Relaxed structures: Fd-3m Mg2GeO4(110) on F-43m BeTe(110)

1 cell of Mg2GeO4(110) on 2 of BeTe(110), with [1-10] along [001]; the film is strained by −2.9% and −2.9% in the plane and +2.0% along its normal. The learned potential PET-MAD placed the film on the substrate, for up to three pairs of terminations. DFT then relaxed up to 6 Å on each side of the interface, with the rest of the substrate held and the rest of the film rigid, and the same atoms of each slab alone.

The interface (20 Be, 14 Ge, 28 Mg, 56 O and 20 Te atoms), relaxed in r2SCAN+rVV10:
138
Lattice="0 5.6448 0 -7.983 0 0 0 0 53.76" pbc="T T F"
Te -7.978 1.301 6.814
Te -3.986 1.301 6.814
Be -5.982 2.413 7.455
Be -1.99 2.413 7.455
Be -7.981 0.013 8.896
Be -3.989 0.013 8.896
Te -5.985 4.237 8.978
Te -1.993 4.237 8.978
Te -7.981 1.399 10.943
Te -3.989 1.399 10.943
Be -5.985 2.812 10.969
Be -1.994 2.812 10.969
Be -3.991 0 12.939
Be 0 0 12.939
Te -5.987 4.234 12.939
Te -1.996 4.234 12.939
Te -3.991 1.411 14.935
Te 0 1.411 14.935
Be -5.987 2.822 14.935
Be -1.996 2.822 14.935
Be -3.991 0 16.931
Be 0 0 16.931
Te -5.987 4.234 16.931
Te -1.996 4.234 16.931
Te -3.991 1.411 18.926
Te 0 1.411 18.926
Be -5.987 2.822 18.926
Be -1.996 2.822 18.926
Te -5.989 4.246 20.882
Be -7.971 5.642 20.908
Be -3.993 5.626 20.904
Te -1.983 4.229 20.959
Te -3.997 1.442 22.846
Te -7.917 1.368 22.896
Be -1.914 2.705 22.888
Be -5.983 2.901 22.883
Be -4.787 0.434 24.896
Te -6.046 4.129 24.945
Te -1.919 4.146 24.913
Be -0.016 0.057 25.036
O -0.557 0.965 26.186
O -4.502 1.075 26.189
Mg -2.52 1.099 26.241
Mg -4.844 2.451 27.605
Ge -1.795 3.909 27.63
O -6.778 2.522 27.691
O -2.799 2.469 27.657
O -6.733 5.301 27.73
Mg -4.803 5.375 27.705
O -2.79 5.354 27.695
Ge -7.692 1.077 27.757
Mg -6.775 3.897 29.087
O -4.738 3.898 29.097
O -0.821 3.908 29.102
O -4.791 1.107 29.168
Mg -2.802 1.101 29.172
O -0.801 1.091 29.158
Ge -5.77 1.088 30.638
O -6.773 2.532 30.625
O -2.788 2.481 30.634
Mg -0.787 2.499 30.623
Ge -3.812 3.909 30.616
O -6.768 5.286 30.621
O -2.797 5.344 30.63
Mg -0.79 5.321 30.617
O -4.8 1.091 32.117
Mg -2.784 1.088 32.107
O -0.77 1.085 32.097
Mg -6.778 3.91 32.106
O -4.763 3.907 32.117
O -0.809 3.914 32.096
Ge -7.798 1.095 33.59
O -6.781 2.531 33.589
Mg -4.781 2.5 33.589
O -2.781 2.468 33.589
Ge -1.763 3.904 33.589
O -6.795 5.303 33.589
Mg -4.781 5.322 33.589
O -2.768 5.341 33.589
O -4.8 1.091 35.061
Mg -2.786 1.088 35.072
O -0.771 1.085 35.082
Mg -6.776 3.91 35.072
O -4.761 3.907 35.062
O -0.808 3.913 35.082
Ge -5.755 1.081 36.554
O -6.759 2.518 36.554
O -2.803 2.48 36.554
Mg -0.79 2.499 36.554
Ge -3.807 3.917 36.555
O -6.772 5.29 36.554
Mg -0.79 5.322 36.554
O -2.79 5.354 36.554
O -4.8 1.091 38.047
Mg -2.784 1.088 38.037
O -0.77 1.085 38.026
Mg -6.778 3.91 38.036
O -4.763 3.907 38.047
O -0.809 3.914 38.026
Ge -7.798 1.095 39.52
O -6.781 2.531 39.519
Mg -4.781 2.5 39.519
O -2.781 2.468 39.519
Ge -1.763 3.904 39.519
O -6.795 5.303 39.519
Mg -4.781 5.322 39.519
O -2.768 5.341 39.519
O -4.8 1.091 40.991
Mg -2.786 1.088 41.001
O -0.771 1.085 41.012
Mg -6.776 3.91 41.002
O -4.761 3.907 40.991
O -0.808 3.913 41.012
Ge -5.762 1.089 42.487
O -6.748 2.538 42.477
O -2.793 2.492 42.509
Mg -0.759 2.464 42.465
Ge -3.842 3.91 42.497
O -6.747 5.282 42.477
O -2.794 5.328 42.511
Mg -0.759 5.357 42.467
O -0.769 3.91 43.849
O -4.78 1.089 43.946
Mg -2.804 1.088 43.977
O -0.818 1.087 43.974
Mg -6.753 3.911 44.048
O -4.711 3.912 44.058
Ge -1.894 3.912 45.112
O -6.823 2.53 45.429
O -6.826 5.291 45.431
Ge -7.794 1.089 45.539
Mg -4.904 2.396 45.519
O -2.779 2.526 45.526
O -2.777 5.298 45.53
Mg -4.905 5.429 45.518
O -4.5 1.088 46.865
Mg -2.625 1.09 46.946
O -0.765 1.091 46.962

The strained slab of Fd-3m Mg2GeO4(110) alone (14 Ge, 28 Mg and 56 O atoms), relaxed in r2SCAN+rVV10:
98
Lattice="0 5.6448 0 -7.983 0 0 0 0 34.56" pbc="T T F"
Mg -2.623 1.083 6.843
O -0.757 1.083 6.865
O -4.5 1.082 6.962
Ge -7.789 1.082 8.289
Mg -4.902 2.384 8.306
O -2.772 2.515 8.298
O -2.772 5.295 8.297
Mg -4.903 5.426 8.306
O -6.816 2.521 8.402
O -6.816 5.288 8.402
Ge -1.918 3.905 8.746
Mg -2.796 1.082 9.84
Mg -6.749 3.905 9.779
O -4.702 3.905 9.772
O -4.774 1.083 9.883
O -0.809 1.082 9.857
O -0.766 3.904 9.984
Ge -5.754 1.082 11.346
O -2.787 2.483 11.318
Ge -3.834 3.904 11.337
O -2.788 5.326 11.317
O -6.741 2.533 11.351
Mg -0.752 2.458 11.366
O -6.739 5.276 11.351
Mg -0.752 5.351 11.365
O -4.793 1.085 12.843
Mg -2.777 1.082 12.832
O -0.763 1.079 12.822
Mg -6.771 3.904 12.832
O -4.756 3.901 12.843
O -0.802 3.908 12.821
Ge -7.791 1.088 14.316
O -6.775 2.525 14.315
Mg -4.774 2.494 14.315
O -2.774 2.462 14.315
Ge -1.756 3.898 14.315
O -6.788 5.296 14.315
Mg -4.774 5.316 14.315
O -2.761 5.335 14.315
O -4.793 1.085 15.786
Mg -2.779 1.082 15.797
O -0.764 1.079 15.808
Mg -6.769 3.904 15.797
O -4.754 3.901 15.787
O -0.801 3.907 15.808
Ge -5.748 1.075 17.28
O -6.752 2.512 17.28
O -2.796 2.474 17.28
Mg -0.783 2.493 17.28
Ge -3.8 3.911 17.281
O -6.765 5.284 17.28
O -2.783 5.348 17.28
Mg -0.783 5.316 17.28
O -4.793 1.085 18.773
Mg -2.777 1.082 18.762
O -0.763 1.079 18.752
Mg -6.771 3.904 18.762
O -4.756 3.901 18.773
O -0.802 3.908 18.751
Ge -7.791 1.088 20.246
O -6.775 2.525 20.245
Mg -4.774 2.494 20.245
O -2.774 2.462 20.245
Ge -1.756 3.898 20.245
O -6.788 5.296 20.245
Mg -4.774 5.316 20.245
O -2.761 5.335 20.245
O -4.793 1.085 21.716
Mg -2.779 1.082 21.727
O -0.764 1.079 21.738
Mg -6.769 3.904 21.727
O -4.754 3.901 21.717
O -0.801 3.907 21.738
Ge -5.755 1.082 23.213
O -6.741 2.532 23.203
O -2.786 2.486 23.235
Mg -0.752 2.458 23.191
Ge -3.836 3.903 23.223
O -6.74 5.276 23.203
O -2.787 5.322 23.236
Mg -0.752 5.351 23.193
O -0.762 3.904 24.575
O -4.773 1.083 24.672
Mg -2.797 1.082 24.703
O -0.811 1.081 24.7
Mg -6.746 3.905 24.774
O -4.704 3.905 24.784
Ge -1.887 3.906 25.838
Mg -4.897 2.39 26.245
O -6.816 2.524 26.155
O -6.819 5.285 26.156
Mg -4.899 5.423 26.244
Ge -7.787 1.083 26.264
O -2.772 2.52 26.251
O -2.77 5.292 26.256
O -4.493 1.082 27.591
Mg -2.618 1.084 27.671
O -0.758 1.085 27.688

The interface (20 Be, 14 Ge, 28 Mg, 56 O and 20 Te atoms), relaxed in r2SCAN+rVV10:
138
Lattice="0 5.6448 0 -7.983 0 0 0 0 56" pbc="T T F"
Te -7.978 1.301 7.477
Te -3.986 1.301 7.477
Be -5.982 2.413 8.118
Be -1.99 2.413 8.118
Be -7.981 0.013 9.558
Be -3.989 0.013 9.558
Te -5.985 4.237 9.641
Te -1.993 4.237 9.641
Te -7.981 1.399 11.605
Te -3.989 1.399 11.605
Be -5.985 2.812 11.632
Be -1.994 2.812 11.632
Be -3.991 0 13.602
Be 0 0 13.602
Te -5.987 4.234 13.602
Te -1.996 4.234 13.602
Te -3.991 1.411 15.598
Te 0 1.411 15.598
Be -5.987 2.822 15.598
Be -1.996 2.822 15.598
Be -3.991 0 17.593
Be 0 0 17.593
Te -5.987 4.234 17.593
Te -1.996 4.234 17.593
Te -3.991 1.411 19.589
Te 0 1.411 19.589
Be -5.987 2.822 19.589
Be -1.996 2.822 19.589
Te -5.974 4.252 21.529
Be -0.007 5.611 21.528
Be -3.987 0.03 21.64
Te -2.008 4.231 21.604
Te -7.973 1.415 23.482
Be -5.916 2.821 23.456
Be -2.009 2.812 23.606
Te -3.979 1.407 23.713
Be -0.059 5.274 25.014
Te -6.025 4.173 25.477
Te -1.724 3.877 25.798
Mg -4.93 1.58 26.609
Be -3.821 4.423 26.882
O -3.957 0.184 27.548
O -4.17 3.11 27.658
O -6.205 1.779 28.811
Ge -3.024 0.39 29.025
O -2.002 1.782 28.974
O -6.241 4.618 28.992
O -2.022 4.624 29.042
Ge -5.21 3.23 29.054
Mg -0.122 1.811 29.172
Mg -0.144 4.615 29.193
Mg -6.057 0.398 30.369
Mg -2.19 3.192 30.386
O -4.085 0.411 30.461
O -0.097 0.401 30.535
O -4.188 3.213 30.502
O -0.126 3.198 30.538
O -6.117 1.772 31.938
Ge -1.121 0.394 31.988
Mg -4.12 1.804 31.969
O -2.122 1.836 31.956
Ge -7.106 3.221 32.001
Mg -4.116 4.636 31.959
O -2.116 4.593 31.955
O -6.117 4.668 31.957
O -4.1 0.394 33.441
O -4.139 3.223 33.44
Mg -6.114 0.397 33.452
O -0.146 0.399 33.462
Mg -2.124 3.219 33.451
O -0.109 3.216 33.462
Ge -3.145 0.403 34.935
O -6.111 1.777 34.934
O -2.128 1.84 34.934
Mg -0.128 1.809 34.934
Ge -5.093 3.213 34.934
O -6.097 4.649 34.934
O -2.141 4.611 34.934
Mg -0.128 4.63 34.934
Mg -6.116 0.397 36.416
O -4.101 0.393 36.427
O -0.147 0.4 36.405
O -4.138 3.222 36.427
Mg -2.123 3.219 36.417
O -0.108 3.216 36.406
Ge -1.101 0.39 37.899
O -6.133 1.789 37.899
Mg -4.119 1.808 37.899
O -2.106 1.827 37.899
Ge -7.137 3.226 37.9
Mg -4.119 4.631 37.899
O -2.119 4.599 37.899
O -6.12 4.662 37.899
Mg -6.114 0.397 39.381
O -4.1 0.394 39.371
O -0.146 0.399 39.392
O -4.139 3.223 39.37
Mg -2.124 3.219 39.381
O -0.109 3.216 39.392
Ge -3.145 0.403 40.865
O -6.111 1.777 40.864
O -2.128 1.84 40.864
Mg -0.128 1.809 40.864
Ge -5.093 3.213 40.864
O -6.097 4.649 40.864
O -2.141 4.611 40.864
Mg -0.128 4.63 40.864
Mg -6.116 0.397 42.346
O -0.147 0.4 42.335
Mg -2.123 3.219 42.346
O -0.108 3.216 42.336
O -4.101 0.393 42.357
O -4.138 3.222 42.357
Ge -1.159 0.385 43.773
O -6.08 1.785 43.817
O -2.142 1.84 43.842
Ge -7.086 3.213 43.776
O -2.142 4.582 43.847
Mg -4.118 1.819 43.851
Mg -4.131 4.634 43.889
O -6.117 4.671 43.868
O -0.084 0.398 45.172
O -0.163 3.159 45.167
O -4.055 0.43 45.31
Mg -6.041 0.501 45.408
Mg -2.233 3.134 45.468
O -4.212 3.318 45.539
Mg -0.048 4.578 46.406
Mg -0.187 1.779 46.518
Ge -2.971 0.208 46.749
O -1.847 4.532 46.776
O -2.039 1.67 46.874
O -6.329 1.921 46.867
O -6.302 4.797 47.068
Ge -5.042 3.489 47.172
O -4.055 5.236 47.951
Mg -5.396 0.907 48.249
O -4.588 2.621 48.581

The strained slab of Fd-3m Mg2GeO4(110) alone (14 Ge, 28 Mg and 56 O atoms), relaxed in r2SCAN+rVV10:
98
Lattice="0 5.6448 0 -7.983 0 0 0 0 34.56" pbc="T T F"
O -4.56 2.634 6.599
Mg -5.384 0.919 6.932
O -4.032 5.253 7.215
Ge -5.017 3.509 8.004
O -6.283 4.82 8.097
O -2.028 1.7 8.294
O -6.312 1.946 8.313
Ge -2.956 0.234 8.422
O -1.83 4.556 8.398
Mg -0.175 1.793 8.65
Mg -0.028 4.591 8.761
O -4.194 3.336 9.638
Mg -2.215 3.16 9.711
Mg -6.027 0.522 9.769
O -4.042 0.449 9.86
O -0.071 0.414 10
O -0.143 3.175 10.004
Mg -4.102 1.841 11.321
O -2.126 1.86 11.332
O -2.125 4.601 11.327
O -6.1 4.692 11.305
Mg -4.114 4.655 11.289
Ge -1.142 0.405 11.404
O -6.064 1.803 11.357
Ge -7.068 3.233 11.402
Mg -6.097 0.417 12.833
O -4.083 0.414 12.822
O -0.13 0.42 12.843
O -4.122 3.243 12.822
Mg -2.108 3.239 12.832
O -0.093 3.236 12.843
Ge -3.128 0.424 14.316
O -6.094 1.797 14.315
Mg -0.111 1.829 14.315
O -2.112 1.86 14.315
Ge -5.076 3.233 14.315
O -2.125 4.631 14.315
O -6.081 4.67 14.315
Mg -0.111 4.651 14.315
Mg -6.099 0.417 15.797
O -4.084 0.414 15.808
O -0.131 0.42 15.787
O -4.121 3.242 15.808
Mg -2.106 3.239 15.798
O -0.091 3.236 15.787
Ge -1.085 0.411 17.28
O -6.116 1.809 17.28
Mg -4.103 1.828 17.28
O -2.089 1.847 17.28
Ge -7.12 3.246 17.281
O -2.102 4.619 17.28
O -6.103 4.683 17.28
Mg -4.103 4.652 17.28
Mg -6.097 0.417 18.763
O -4.083 0.414 18.752
O -0.13 0.42 18.773
O -4.122 3.243 18.751
Mg -2.108 3.239 18.762
O -0.093 3.236 18.773
Ge -3.128 0.424 20.246
O -6.094 1.797 20.245
Mg -0.111 1.829 20.245
O -2.112 1.86 20.245
Ge -5.076 3.233 20.245
O -2.125 4.631 20.245
O -6.081 4.67 20.245
Mg -0.111 4.651 20.245
Mg -6.099 0.417 21.727
O -4.084 0.414 21.738
O -0.131 0.42 21.716
O -4.121 3.242 21.738
Mg -2.106 3.239 21.728
O -0.091 3.236 21.717
Ge -1.143 0.405 23.155
O -6.064 1.805 23.199
Mg -4.101 1.839 23.232
O -2.125 1.86 23.223
Ge -7.069 3.233 23.157
O -2.125 4.602 23.228
O -6.101 4.691 23.249
Mg -4.114 4.654 23.27
O -0.146 3.18 24.549
O -0.068 0.418 24.553
O -4.038 0.45 24.691
Mg -6.024 0.522 24.79
Mg -2.216 3.154 24.849
O -4.195 3.338 24.921
Mg -0.031 4.598 25.787
Mg -0.171 1.8 25.899
Ge -2.955 0.228 26.13
O -6.312 1.942 26.248
O -1.83 4.552 26.158
O -2.022 1.69 26.256
O -6.286 4.817 26.449
Ge -5.025 3.509 26.553
O -4.038 5.256 27.332
Mg -5.379 0.928 27.63
O -4.571 2.641 27.963
